Relaxed structures from a DFT study of the aqueous cleavage of the Ti-N bond of Ti(OH)3-NHTi(OH)3 (a cluster model of the oxidised surface of a nitride of Ti) by acetic acid; 3 further explicit waters

They can include metastable forms and fragments. Learned potentials proposed many of the starting structures.

The reactants' complex (2 C, 17 H, 1 N, 11 O and 2 Ti atoms, singlet), relaxed in B3LYP-D4 in a continuum of water:
33
pbc="F F F"
O -1.987 -2.296 2.888
Ti -1.396 -1.328 1.455
O -0.342 0.111 1.739
O -2.925 -0.526 0.914
N -1.198 -2.237 -0.434
Ti 0.311 -1.54 -1.663
O -0.022 0.094 -1.961
O 1.813 -1.682 -0.596
O 0.418 -2.573 -3.194
O 2.826 0.742 0.062
C 2.325 1.852 -0.111
C 2.869 3.105 0.509
O 1.248 2.055 -0.846
O 0.549 -2.428 1.73
O -1.132 2.531 0.778
O -2.441 1.114 -1.21
H -1.452 -2.491 3.674
H -0.637 1.016 1.443
H -2.922 0.077 0.127
H -1.024 -3.241 -0.297
H 0.833 1.211 -1.249
H 1.162 -2.245 0.973
H 0.18 -2.253 -4.078
H 2.21 -0.808 -0.345
H 2.128 3.493 1.226
H 3.814 2.902 1.027
H 3.012 3.874 -0.265
H 0.491 -3.393 1.805
H -2.095 -2.169 -0.926
H -0.307 2.725 0.299
H -1.719 2.173 0.074
H -1.606 0.738 -1.591
H -2.985 1.399 -1.958

The products' complex (2 C, 17 H, 1 N, 11 O and 2 Ti atoms, singlet), relaxed in B3LYP-D4 in a continuum of water:
33
pbc="F F F"
O -2.238 0.653 -0.631
Ti -1.228 1.97 0.12
O 0.125 2.114 -1.062
O -2.443 3.329 0.098
N 0.006 3.241 1.506
Ti 0.557 -1.492 -2.1
O 0.278 0.209 -2.883
O 2.04 -1.449 -1.339
O 0.482 -2.842 -3.36
O -1.394 -1.911 1.405
C -0.948 -2.447 0.382
C -0.564 -3.899 0.339
O -0.801 -1.767 -0.725
O -0.889 0.682 1.673
O 2.508 0.899 0.045
O 1.574 0.581 2.558
H -1.872 -0.254 -0.719
H 0.178 1.439 -1.808
H -2.247 4.271 -0.027
H 0.172 4.153 1.072
H -0.439 0.284 -3.533
H 0.032 0.642 2.088
H 1.207 -3.462 -3.53
H 0.925 2.849 1.725
H 0.5 -3.975 0.064
H -0.738 -4.385 1.305
H -1.141 -4.403 -0.452
H -1.171 -0.27 1.543
H -0.459 3.422 2.4
H 2.408 0.041 -0.434
H 1.765 1.436 -0.299
H 2.013 0.633 1.665
H 1.804 -0.29 2.915

An intermediate (2 C, 17 H, 1 N, 11 O and 2 Ti atoms, singlet), relaxed in B3LYP-D4 in a continuum of water:
33
pbc="F F F"
O -1.418 1.615 -1.189
Ti -0.071 2.474 -0.382
O 0.287 4.11 -1.088
O -0.324 2.591 1.381
N 1.521 1.236 -0.669
Ti 0.98 -0.838 -0.948
O 2.351 -1.71 -1.221
O -0.651 -2.206 -0.78
O 0.357 -0.367 -2.694
O 0.607 -0.599 3.23
C 1.249 -0.768 2.173
C 2.738 -1.004 2.197
O 0.662 -0.742 1.027
O -2.504 -0.461 0.162
O -0.966 -2.637 -3.442
O -1.69 0.587 2.546
H -1.908 0.861 -0.754
H 0.073 4.363 -2.001
H -0.863 1.906 1.871
H 2.169 1.319 0.121
H 2.037 1.546 -1.5
H -1.42 -1.699 -0.405
H -0.357 0.296 -2.679
H -2.307 -0.149 1.082
H 2.964 -1.966 1.711
H 3.125 -1.004 3.223
H 3.237 -0.219 1.609
H -3.457 -0.634 0.132
H -0.933 -2.519 -1.678
H -1.83 -2.433 -3.831
H -0.488 -1.771 -3.397
H -2.265 0.752 3.309
H -0.905 0.07 2.885

A reactant or product on its own (7 H, 1 N, 6 O and 2 Ti atoms, singlet), relaxed in B3LYP-D4 in a continuum of water:
16
pbc="F F F"
O -1.784 1.946 2.01
Ti -0.697 1.406 0.672
O -1.638 1.159 -0.832
O 0.791 2.394 0.496
N 0 -0.473 1.007
Ti 0.756 -1.476 -0.692
O 0.204 -3.247 -0.62
O 2.405 -1.331 -0.642
O 0.018 -0.562 -2.168
H -1.512 2.512 2.752
H -1.165 0.615 -1.519
H 1.281 2.616 -0.314
H 0.718 -0.446 1.741
H 0.811 -3.989 -0.48
H -0.771 -1.042 1.382
H 0.583 -0.082 -2.792

A reactant or product on its own (2 C, 6 H, 5 O and 1 Ti atoms, singlet), relaxed in B3LYP-D4 in a continuum of water:
14
pbc="F F F"
C 1.055 2.129 -1.417
C 0.095 1.044 -1.014
O -0.969 0.826 -1.585
O 0.493 0.327 0.026
Ti -0.362 -1.126 0.906
O 0.74 -1.64 2.233
O -1.941 -0.557 1.547
O -0.612 -2.448 -0.287
H 1.202 2.816 -0.568
H 0.677 2.682 -2.286
H 2.034 1.682 -1.649
H 0.542 -1.644 3.184
H -2.829 -0.8 1.236
H -0.128 -3.29 -0.326
